Relaxed surfaces of SnPt2In2 (P63/mmc)

Miller indices refer to the conventional cell with roughly a = 4.4 Å, c = 12.7 Å. A slab's termination, or an adsorbate's site, needn't be the most stable one. Unless it was free, the lattice is the bulk crystal's, which may come from another functional.

A (0001) slab (4 In, 4 Pt and 2 Sn atoms), relaxed in RPBE:
10
Lattice="4.3406 0 0 -2.1703 3.7591 0 0 0 26.382" pbc="T T F"
In 2.17 1.253 7.256
Pt 0 2.506 8.336
Sn 0 0 9.761
Pt 0 2.506 11.153
In 2.17 1.253 12.3
In 0 2.506 14.082
Pt 2.17 1.253 15.229
Sn 0 0 16.621
Pt 2.17 1.253 18.046
In 0 2.506 19.126

A (0001) slab with C added as an adsorbate (1 C, 12 In, 12 Pt and 6 Sn atoms), relaxed in RPBE with the first 21 atoms held:
31
Lattice="0 7.5181 0 -6.5109 3.7591 0 0 0 26.382" pbc="T T F"
In -2.17 1.253 6.006
In -4.341 5.012 6.006
In 0 5.012 6.006
Pt -4.341 2.506 7.086
Pt 0 2.506 7.086
Pt -2.17 6.265 7.086
Sn 0 0 8.511
Sn -2.17 3.759 8.511
Sn -4.341 7.518 8.511
Pt -4.341 2.506 9.903
Pt 0 2.506 9.903
Pt -2.17 6.265 9.903
In -2.17 1.253 11.05
In -4.341 5.012 11.05
In 0 5.012 11.05
In -4.341 2.506 12.832
In 0 2.506 12.832
In -2.17 6.265 12.832
Pt -2.17 1.253 13.979
Pt -4.341 5.012 13.979
Pt 0 5.012 13.979
Sn -4.366 7.504 15.334
Sn -2.189 3.738 15.356
Sn -0.028 7.512 15.356
Pt -4.343 4.823 16.824
Pt -0.165 5.105 16.824
Pt -2.219 8.743 16.807
In -6.416 6.32 17.71
In -2.341 6.112 18.162
In -4.559 9.952 18.162
C -2.906 8.346 18.542

A (0001) slab with CH3 added as an adsorbate (1 C, 3 H, 12 In, 12 Pt and 6 Sn atoms), relaxed in RPBE with the first 21 atoms held:
34
Lattice="0 7.5181 0 -6.5109 3.7591 0 0 0 26.382" pbc="T T F"
In -2.17 1.253 6.006
In -4.341 5.012 6.006
In 0 5.012 6.006
Pt -4.341 2.506 7.086
Pt 0 2.506 7.086
Pt -2.17 6.265 7.086
Sn 0 0 8.511
Sn -2.17 3.759 8.511
Sn -4.341 7.518 8.511
Pt -4.341 2.506 9.903
Pt 0 2.506 9.903
Pt -2.17 6.265 9.903
In -2.17 1.253 11.05
In -4.341 5.012 11.05
In 0 5.012 11.05
In -4.341 2.506 12.832
In 0 2.506 12.832
In -2.17 6.265 12.832
Pt -2.17 1.253 13.979
Pt -4.341 5.012 13.979
Pt 0 5.012 13.979
Sn 0 0.006 15.411
Sn -2.165 3.756 15.411
Sn -4.346 7.515 15.411
Pt -2.09 1.3 16.813
Pt 0 4.919 16.813
Pt -4.421 5.058 16.813
In -4.341 2.506 17.848
In -2.17 6.265 17.847
In 0 2.506 18.3
C 0 2.506 20.523
H -0.077 1.474 20.889
H -0.856 3.088 20.889
H -5.579 6.715 20.889

A (0001) slab with CH3 added as an adsorbate (1 C, 3 H, 12 In, 12 Pt and 6 Sn atoms), relaxed in RPBE with the first 21 atoms held:
34
Lattice="0 7.5181 0 -6.5109 3.7591 0 0 0 26.382" pbc="T T F"
In -2.17 1.253 6.006
In -4.341 5.012 6.006
In 0 5.012 6.006
Pt -4.341 2.506 7.086
Pt 0 2.506 7.086
Pt -2.17 6.265 7.086
Sn 0 0 8.511
Sn -2.17 3.759 8.511
Sn -4.341 7.518 8.511
Pt -4.341 2.506 9.903
Pt 0 2.506 9.903
Pt -2.17 6.265 9.903
In -2.17 1.253 11.05
In -4.341 5.012 11.05
In 0 5.012 11.05
In -4.341 2.506 12.832
In 0 2.506 12.832
In -2.17 6.265 12.832
Pt -2.17 1.253 13.979
Pt -4.341 5.012 13.979
Pt 0 5.012 13.979
Sn -0.048 0.028 15.306
Sn -2.17 3.704 15.306
Sn -4.293 7.546 15.306
Pt -4.341 5.012 16.727
Pt 0 5.012 16.727
Pt -2.17 1.253 17.047
In -4.491 2.593 17.774
In -2.17 6.091 17.775
In -6.359 6.353 17.775
C -2.169 1.254 19.245
H -1.285 0.744 19.658
H -2.169 2.275 19.657
H -3.054 8.262 19.658

A (0001) slab (12 In, 12 Pt and 6 Sn atoms), relaxed in RPBE with the first 21 atoms held:
30
Lattice="0 7.5181 0 -6.5109 3.7591 0 0 0 26.382" pbc="T T F"
In -2.17 1.253 6.006
In -4.341 5.012 6.006
In 0 5.012 6.006
Pt -4.341 2.506 7.086
Pt 0 2.506 7.086
Pt -2.17 6.265 7.086
Sn 0 0 8.511
Sn -2.17 3.759 8.511
Sn -4.341 7.518 8.511
Pt -4.341 2.506 9.903
Pt 0 2.506 9.903
Pt -2.17 6.265 9.903
In -2.17 1.253 11.05
In -4.341 5.012 11.05
In 0 5.012 11.05
In -4.341 2.506 12.832
In 0 2.506 12.832
In -2.17 6.265 12.832
Pt -2.17 1.253 13.979
Pt -4.341 5.012 13.979
Pt 0 5.012 13.979
Sn -2.174 3.761 15.36
Sn -4.337 7.52 15.36
Sn 0 7.514 15.36
Pt -2.171 1.253 16.799
Pt -4.34 5.012 16.799
Pt 0 5.012 16.799
In -4.341 2.506 17.878
In 0 2.506 17.87
In -2.17 6.265 17.878
